Relaxed structures from a DFT study of Al(CH3)Cl2 adsorbed on Al-terminated Al3Ta(110)

They can include metastable forms and reference structures, such as a clean host or a free molecule. Learned potentials proposed many of the starting structures, and made any amorphous part.

A slab (Al67CCl2H3Ta18), relaxed in rev-vdW-DF2 with the first 48 atoms held:
91
Lattice="10.8783 0 0 -2.7196 12.8247 0 0 0 25" pbc="T T F"
Al 1.36 2.138 6
Al 4.079 2.138 6
Al 6.799 2.138 6
Al 9.518 2.138 6
Al -1.36 6.412 6
Al 1.36 6.412 6
Al 4.079 6.412 6
Al 6.799 6.412 6
Al -1.36 10.687 6
Al 1.36 10.687 6
Al 4.079 10.687 6
Al 6.799 10.687 6
Al 0 0 7.36
Ta 2.72 0 7.36
Al 5.439 0 7.36
Ta 8.159 0 7.36
Ta 0 4.275 7.36
Al 2.72 4.275 7.36
Ta 5.439 4.275 7.36
Al 8.159 4.275 7.36
Al 0 8.55 7.36
Ta 2.72 8.55 7.36
Al 5.439 8.55 7.36
Ta 8.159 8.55 7.36
Al 1.36 2.138 8.72
Al 4.079 2.138 8.72
Al 6.799 2.138 8.72
Al 9.518 2.138 8.72
Al -1.36 6.412 8.72
Al 1.36 6.412 8.72
Al 4.079 6.412 8.72
Al 6.799 6.412 8.72
Al -1.36 10.687 8.72
Al 1.36 10.687 8.72
Al 4.079 10.687 8.72
Al 6.799 10.687 8.72
Ta 0 0 10.079
Al 2.72 0 10.079
Ta 5.439 0 10.079
Al 8.159 0 10.079
Al 0 4.275 10.079
Ta 2.72 4.275 10.079
Al 5.439 4.275 10.079
Ta 8.159 4.275 10.079
Ta 0 8.55 10.079
Al 2.72 8.55 10.079
Ta 5.439 8.55 10.079
Al 8.159 8.55 10.079
Al 1.36 2.139 11.412
Al 4.08 2.142 11.419
Al 6.8 2.135 11.416
Al 9.52 2.134 11.412
Al 1.362 6.415 11.383
Al 4.079 6.416 11.434
Al 6.793 6.41 11.402
Al 9.515 6.409 11.409
Al -1.362 10.69 11.411
Al 1.361 10.684 11.383
Al 4.079 10.684 11.435
Al 6.795 10.69 11.401
Ta 2.721 0.004 12.787
Ta 0.001 4.271 12.785
Ta 5.446 4.287 12.787
Ta 8.149 8.549 12.78
Ta 2.7 8.55 12.844
Ta 5.448 12.813 12.784
Al 0.007 0.01 12.997
Al 2.729 4.285 13.022
Al 8.164 4.261 12.999
Al -0.031 8.55 12.965
Al 5.43 8.55 13.007
Al 2.729 12.82 13.027
Al 1.313 6.395 13.977
Al 6.824 6.398 14.023
Al 9.505 6.409 14.047
Al -1.372 10.689 14.05
Al 1.316 10.704 13.977
Al 6.825 10.703 14.021
Al 1.363 2.141 14.053
Al 4.088 2.147 14.06
Al 6.799 2.137 14.057
Al 9.512 2.125 14.05
Al 4.111 6.384 14.159
Al 4.114 10.718 14.159
Al 2.642 8.559 15.644
Cl 3.976 6.763 16.482
Cl 4.024 10.318 16.48
H 0.429 7.828 16.812
C 1.188 8.61 16.977
H 0.666 9.581 16.977
H 1.608 8.462 17.985

A slab (Al67CCl2H3Ta18), relaxed in rev-vdW-DF2 with the first 48 atoms held:
91
Lattice="10.8783 0 0 -2.7196 12.8247 0 0 0 25" pbc="T T F"
Al 1.36 2.138 6
Al 4.079 2.138 6
Al 6.799 2.138 6
Al 9.518 2.138 6
Al -1.36 6.412 6
Al 1.36 6.412 6
Al 4.079 6.412 6
Al 6.799 6.412 6
Al -1.36 10.687 6
Al 1.36 10.687 6
Al 4.079 10.687 6
Al 6.799 10.687 6
Al 0 0 7.36
Ta 2.72 0 7.36
Al 5.439 0 7.36
Ta 8.159 0 7.36
Ta 0 4.275 7.36
Al 2.72 4.275 7.36
Ta 5.439 4.275 7.36
Al 8.159 4.275 7.36
Al 0 8.55 7.36
Ta 2.72 8.55 7.36
Al 5.439 8.55 7.36
Ta 8.159 8.55 7.36
Al 1.36 2.138 8.72
Al 4.079 2.138 8.72
Al 6.799 2.138 8.72
Al 9.518 2.138 8.72
Al -1.36 6.412 8.72
Al 1.36 6.412 8.72
Al 4.079 6.412 8.72
Al 6.799 6.412 8.72
Al -1.36 10.687 8.72
Al 1.36 10.687 8.72
Al 4.079 10.687 8.72
Al 6.799 10.687 8.72
Ta 0 0 10.079
Al 2.72 0 10.079
Ta 5.439 0 10.079
Al 8.159 0 10.079
Al 0 4.275 10.079
Ta 2.72 4.275 10.079
Al 5.439 4.275 10.079
Ta 8.159 4.275 10.079
Ta 0 8.55 10.079
Al 2.72 8.55 10.079
Ta 5.439 8.55 10.079
Al 8.159 8.55 10.079
Al 1.36 2.141 11.434
Al 4.074 2.135 11.401
Al 6.796 2.134 11.409
Al 9.521 2.14 11.383
Al -1.359 6.409 11.382
Al 1.359 6.41 11.435
Al 4.075 6.415 11.402
Al 6.796 6.415 11.411
Al -1.359 10.692 11.419
Al 1.361 10.685 11.416
Al 4.081 10.684 11.412
Al 6.799 10.688 11.412
Ta 2.727 0.013 12.787
Ta -0.019 4.275 12.844
Ta 5.429 4.274 12.78
Ta 2.727 8.538 12.785
Ta 8.16 8.553 12.786
Ta 5.44 12.82 12.785
Al 0.01 0.009 13.024
Al 2.711 4.276 13.007
Al 8.127 4.274 12.966
Al 0.008 8.545 13.026
Al 5.446 8.559 12.996
Al 2.725 12.81 12.999
Al 4.107 2.123 14.021
Al 6.787 2.135 14.048
Al 9.472 2.119 13.978
Al 4.103 6.428 14.023
Al 6.785 6.415 14.049
Al 9.473 6.429 13.977
Al -1.351 10.697 14.06
Al 1.359 10.687 14.057
Al 4.073 10.675 14.051
Al 6.802 10.691 14.052
Al 1.393 2.109 14.159
Al 1.392 6.443 14.16
Al -0.079 4.266 15.644
Cl 1.308 2.508 16.479
Cl 1.254 6.06 16.483
H 8.561 4.956 16.788
H 8.855 3.216 16.997
C 9.345 4.204 16.975
H 9.756 4.39 17.981

A slab (Al67CCl2H3Ta18), relaxed in rev-vdW-DF2 with the first 48 atoms held:
91
Lattice="10.8783 0 0 -2.7196 12.8247 0 0 0 25" pbc="T T F"
Al 1.36 2.138 6
Al 4.079 2.138 6
Al 6.799 2.138 6
Al 9.518 2.138 6
Al -1.36 6.412 6
Al 1.36 6.412 6
Al 4.079 6.412 6
Al 6.799 6.412 6
Al -1.36 10.687 6
Al 1.36 10.687 6
Al 4.079 10.687 6
Al 6.799 10.687 6
Al 0 0 7.36
Ta 2.72 0 7.36
Al 5.439 0 7.36
Ta 8.159 0 7.36
Ta 0 4.275 7.36
Al 2.72 4.275 7.36
Ta 5.439 4.275 7.36
Al 8.159 4.275 7.36
Al 0 8.55 7.36
Ta 2.72 8.55 7.36
Al 5.439 8.55 7.36
Ta 8.159 8.55 7.36
Al 1.36 2.138 8.72
Al 4.079 2.138 8.72
Al 6.799 2.138 8.72
Al 9.518 2.138 8.72
Al -1.36 6.412 8.72
Al 1.36 6.412 8.72
Al 4.079 6.412 8.72
Al 6.799 6.412 8.72
Al -1.36 10.687 8.72
Al 1.36 10.687 8.72
Al 4.079 10.687 8.72
Al 6.799 10.687 8.72
Ta 0 0 10.079
Al 2.72 0 10.079
Ta 5.439 0 10.079
Al 8.159 0 10.079
Al 0 4.275 10.079
Ta 2.72 4.275 10.079
Al 5.439 4.275 10.079
Ta 8.159 4.275 10.079
Ta 0 8.55 10.079
Al 2.72 8.55 10.079
Ta 5.439 8.55 10.079
Al 8.159 8.55 10.079
Al 1.358 2.14 11.413
Al 4.082 2.133 11.418
Al 6.798 2.136 11.415
Al 9.519 2.142 11.411
Al -1.359 6.41 11.417
Al 1.359 6.415 11.397
Al 4.08 6.415 11.397
Al 6.797 6.41 11.418
Al -1.359 10.691 11.391
Al 1.361 10.681 11.423
Al 4.077 10.681 11.423
Al 6.799 10.692 11.39
Ta -0.002 4.273 12.788
Ta 5.44 4.269 12.791
Ta 8.158 8.553 12.778
Ta -0.006 12.809 12.78
Ta 5.446 12.814 12.78
Ta 2.72 8.559 12.856
Al 0.001 0.024 12.979
Al 2.72 4.257 13.021
Al 8.158 4.273 13.013
Al -0.011 8.572 12.98
Al 5.45 8.571 12.98
Al 2.718 12.79 13.044
Al 1.332 6.39 14.009
Al 4.104 6.39 14.009
Al -1.393 10.706 14.008
Al 6.831 10.708 14.007
Al 1.364 2.125 14.054
Al 4.077 2.12 14.057
Al 6.8 2.123 14.053
Al 9.515 2.128 14.05
Al 6.808 6.416 14.059
Al 9.51 6.416 14.058
Al 1.301 10.708 14.132
Al 4.139 10.711 14.132
Al 2.722 8.655 15.67
Cl 1.06 10.181 16.429
Cl 4.383 10.182 16.428
H 1.834 6.659 17.076
H 3.61 6.656 17.074
C 2.723 7.312 17.117
H 2.724 7.811 18.099

A slab (Al67CCl2H3Ta18), relaxed in rev-vdW-DF2 with the first 48 atoms held:
91
Lattice="10.8783 0 0 -2.7196 12.8247 0 0 0 25" pbc="T T F"
Al 1.36 2.138 6
Al 4.079 2.138 6
Al 6.799 2.138 6
Al 9.518 2.138 6
Al -1.36 6.412 6
Al 1.36 6.412 6
Al 4.079 6.412 6
Al 6.799 6.412 6
Al -1.36 10.687 6
Al 1.36 10.687 6
Al 4.079 10.687 6
Al 6.799 10.687 6
Al 0 0 7.36
Ta 2.72 0 7.36
Al 5.439 0 7.36
Ta 8.159 0 7.36
Ta 0 4.275 7.36
Al 2.72 4.275 7.36
Ta 5.439 4.275 7.36
Al 8.159 4.275 7.36
Al 0 8.55 7.36
Ta 2.72 8.55 7.36
Al 5.439 8.55 7.36
Ta 8.159 8.55 7.36
Al 1.36 2.138 8.72
Al 4.079 2.138 8.72
Al 6.799 2.138 8.72
Al 9.518 2.138 8.72
Al -1.36 6.412 8.72
Al 1.36 6.412 8.72
Al 4.079 6.412 8.72
Al 6.799 6.412 8.72
Al -1.36 10.687 8.72
Al 1.36 10.687 8.72
Al 4.079 10.687 8.72
Al 6.799 10.687 8.72
Ta 0 0 10.079
Al 2.72 0 10.079
Ta 5.439 0 10.079
Al 8.159 0 10.079
Al 0 4.275 10.079
Ta 2.72 4.275 10.079
Al 5.439 4.275 10.079
Ta 8.159 4.275 10.079
Ta 0 8.55 10.079
Al 2.72 8.55 10.079
Ta 5.439 8.55 10.079
Al 8.159 8.55 10.079
Al 1.356 2.134 11.409
Al 4.081 2.14 11.383
Al 6.799 2.141 11.434
Al 9.513 2.135 11.402
Al 1.357 6.415 11.411
Al 4.081 6.41 11.382
Al 6.799 6.41 11.435
Al 9.514 6.415 11.401
Al -1.358 10.684 11.412
Al 1.36 10.688 11.412
Al 4.08 10.692 11.419
Al 6.8 10.685 11.416
Ta 8.166 0.012 12.787
Ta -0.01 4.274 12.78
Ta 5.42 4.275 12.844
Ta 8.166 8.538 12.785
Ta 2.721 8.554 12.786
Ta 0.001 12.82 12.785
Al 5.449 0.009 13.023
Al 2.688 4.275 12.966
Al 8.15 4.276 13.008
Al 5.448 8.545 13.027
Al 0.006 8.56 12.997
Al -2.714 12.81 12.999
Al 1.347 2.135 14.047
Al 4.032 2.119 13.977
Al 9.545 2.123 14.022
Al -1.336 6.428 14.022
Al 1.346 6.415 14.049
Al 4.034 6.429 13.977
Al -1.366 10.675 14.051
Al 1.363 10.691 14.053
Al 4.088 10.697 14.06
Al 6.798 10.687 14.057
Al 6.831 2.109 14.158
Al 6.832 6.443 14.16
Al 5.359 4.272 15.645
Cl 6.719 2.498 16.481
Cl 6.707 6.053 16.483
H 3.295 3.336 16.911
H 3.216 5.11 16.864
C 3.902 4.254 16.975
H 4.331 4.299 17.99

A slab (Al67CCl2H3Ta18), relaxed in rev-vdW-DF2 with the first 48 atoms held:
91
Lattice="10.8783 0 0 -2.7196 12.8247 0 0 0 25" pbc="T T F"
Al 1.36 2.138 6
Al 4.079 2.138 6
Al 6.799 2.138 6
Al 9.518 2.138 6
Al -1.36 6.412 6
Al 1.36 6.412 6
Al 4.079 6.412 6
Al 6.799 6.412 6
Al -1.36 10.687 6
Al 1.36 10.687 6
Al 4.079 10.687 6
Al 6.799 10.687 6
Al 0 0 7.36
Ta 2.72 0 7.36
Al 5.439 0 7.36
Ta 8.159 0 7.36
Ta 0 4.275 7.36
Al 2.72 4.275 7.36
Ta 5.439 4.275 7.36
Al 8.159 4.275 7.36
Al 0 8.55 7.36
Ta 2.72 8.55 7.36
Al 5.439 8.55 7.36
Ta 8.159 8.55 7.36
Al 1.36 2.138 8.72
Al 4.079 2.138 8.72
Al 6.799 2.138 8.72
Al 9.518 2.138 8.72
Al -1.36 6.412 8.72
Al 1.36 6.412 8.72
Al 4.079 6.412 8.72
Al 6.799 6.412 8.72
Al -1.36 10.687 8.72
Al 1.36 10.687 8.72
Al 4.079 10.687 8.72
Al 6.799 10.687 8.72
Ta 0 0 10.079
Al 2.72 0 10.079
Ta 5.439 0 10.079
Al 8.159 0 10.079
Al 0 4.275 10.079
Ta 2.72 4.275 10.079
Al 5.439 4.275 10.079
Ta 8.159 4.275 10.079
Ta 0 8.55 10.079
Al 2.72 8.55 10.079
Ta 5.439 8.55 10.079
Al 8.159 8.55 10.079
Al 1.361 2.135 11.416
Al 4.081 2.134 11.412
Al 6.799 2.139 11.412
Al 9.519 2.142 11.419
Al -1.36 6.416 11.434
Al 1.354 6.41 11.402
Al 4.076 6.409 11.409
Al 6.801 6.415 11.383
Al -1.36 10.684 11.435
Al 1.356 10.69 11.401
Al 4.077 10.69 11.411
Al 6.8 10.684 11.382
Ta 8.16 0.004 12.787
Ta 0.007 4.287 12.787
Ta 5.44 4.271 12.785
Ta 2.709 8.549 12.78
Ta 8.139 8.55 12.844
Ta 0.008 12.813 12.784
Al 5.446 0.01 12.997
Al 2.725 4.261 12.999
Al 8.168 4.285 13.023
Al -0.009 8.551 13.008
Al 5.407 8.55 12.966
Al -2.711 12.82 13.027
Al 1.386 6.398 14.022
Al 4.066 6.409 14.047
Al 6.752 6.395 13.978
Al 1.384 10.703 14.022
Al 4.066 10.69 14.049
Al 6.754 10.704 13.977
Al 1.359 2.137 14.057
Al 4.073 2.125 14.05
Al 6.802 2.141 14.053
Al 9.527 2.147 14.06
Al -1.328 6.384 14.159
Al -1.326 10.718 14.159
Al 8.081 8.552 15.645
Cl 9.435 6.772 16.481
Cl -1.436 10.327 16.481
H 5.96 7.692 16.882
H 6.005 9.467 16.913
C 6.63 8.562 16.982
H 7.065 8.534 17.994
